Relaxed structures: Cmcm Nb2B3(111) on Fm-3m TiC(100)

2 cells of Nb2B3(111) on 9 of TiC(100), with [10-1] along [001]; the film is strained by −0.7% and −4.8% in the plane and +0.7% along its normal. The learned potential PET-MAD placed the film on the substrate, for up to three pairs of terminations. DFT then relaxed up to 6 Å on each side of the interface, with the rest of the substrate held and the rest of the film rigid, and the same atoms of each slab alone.

The strained slab of Cmcm Nb2B3(111) alone (72 B and 48 Nb atoms), relaxed in r2SCAN+rVV10:
120
Lattice="3.0589 3.0589 0 -15.2945 12.2356 0 0 0 26.88" pbc="T T F"
B -3.947 7.291 6.875
B -11.594 13.408 6.875
Nb -4.884 5.187 7.1
B -2.766 6.101 7.084
Nb -12.532 11.305 7.1
B -10.413 12.219 7.084
B -7.049 5.8 7.502
B -14.696 11.918 7.502
B -0.611 0.856 7.699
B -8.258 6.974 7.699
Nb 1.58 1.747 7.856
Nb -6.067 7.865 7.856
B -1.327 6.157 8.017
B -8.974 12.275 8.017
B -0.625 2.394 8.444
Nb -2.418 4.176 8.376
B -8.272 8.512 8.444
Nb -10.066 10.294 8.376
Nb 0.384 4.432 8.599
Nb -7.264 10.55 8.599
B -5.747 5.91 9.108
B -13.394 12.027 9.108
B -4.485 4.649 9.312
Nb -3.586 6.832 9.251
B -12.132 10.767 9.312
Nb -11.233 12.95 9.251
B 0.659 2.53 9.903
B -6.989 8.647 9.903
Nb -0.223 0.369 10.054
Nb -7.87 6.487 10.054
B -5.722 7.383 10.118
B -13.369 13.5 10.118
B -3.179 4.817 10.526
B -10.826 10.934 10.526
Nb -1.122 5.813 10.63
Nb -8.769 11.93 10.63
Nb -1.4 3.008 10.846
Nb -9.047 9.126 10.846
B 0.657 4.003 10.927
B -6.991 10.12 10.927
B -4.461 7.571 11.383
B -12.108 13.689 11.383
Nb -5.361 5.414 11.479
Nb -13.008 11.531 11.479
B -3.205 6.302 11.592
B -10.852 12.42 11.592
B -1.104 1.105 12.184
B -8.751 7.223 12.184
Nb 1.058 2.002 12.304
Nb -6.59 8.12 12.304
B -4.443 9.018 12.41
B -12.09 15.136 12.41
B -1.904 6.447 12.829
B -9.551 12.565 12.829
Nb -2.914 4.402 12.915
Nb -10.562 10.52 12.915
Nb -0.12 4.644 13.132
Nb -7.768 10.762 13.132
B -1.131 2.6 13.215
B -8.778 8.717 13.215
B -6.246 6.149 13.641
B -13.893 12.267 13.641
Nb -4.097 7.044 13.747
Nb -11.744 13.162 13.747
B -4.993 4.875 13.853
B -12.64 10.993 13.853
B 0.161 2.741 14.462
B -7.486 8.859 14.462
Nb 2.324 3.634 14.57
Nb -5.324 9.751 14.57
B 1.412 1.468 14.675
B -6.235 7.586 14.675
B -3.705 5.027 15.098
B -11.352 11.145 15.098
Nb -1.654 6.031 15.183
Nb -9.301 12.149 15.183
Nb -1.921 3.219 15.396
Nb -9.568 9.337 15.396
B 0.131 4.221 15.486
B -7.516 10.339 15.486
B -4.983 7.777 15.919
B -12.631 13.895 15.919
Nb -5.892 5.622 16.026
Nb -13.539 11.74 16.026
B -3.729 6.509 16.137
B -11.377 12.627 16.137
B -1.633 1.318 16.739
B -9.28 7.436 16.739
Nb 0.528 2.206 16.818
Nb -7.119 8.324 16.818
B 2.691 3.117 16.939
B -4.956 9.235 16.939
Nb -3.425 4.594 17.444
B -2.426 6.674 17.388
Nb -11.073 10.712 17.444
B -10.073 12.792 17.388
Nb -0.657 4.873 17.651
Nb -8.304 10.991 17.651
B -1.649 2.819 17.768
B -9.296 8.937 17.768
Nb -4.631 7.259 18.231
Nb -12.278 13.377 18.231
B -6.781 6.351 18.337
B -14.428 12.469 18.337
B -5.545 5.097 18.536
B -13.192 11.214 18.536
Nb 1.779 3.852 18.992
Nb -5.868 9.97 18.992
B 0.914 1.724 19.154
B -0.337 2.913 19.209
B -6.733 7.842 19.154
B -7.984 9.031 19.209
B -4.162 5.232 19.589
B -11.81 11.349 19.589
Nb -2.151 6.247 19.71
Nb -9.799 12.364 19.71
Nb -2.427 3.46 19.922
Nb -10.074 9.578 19.922
B -0.373 4.493 19.96
B -8.02 10.611 19.96
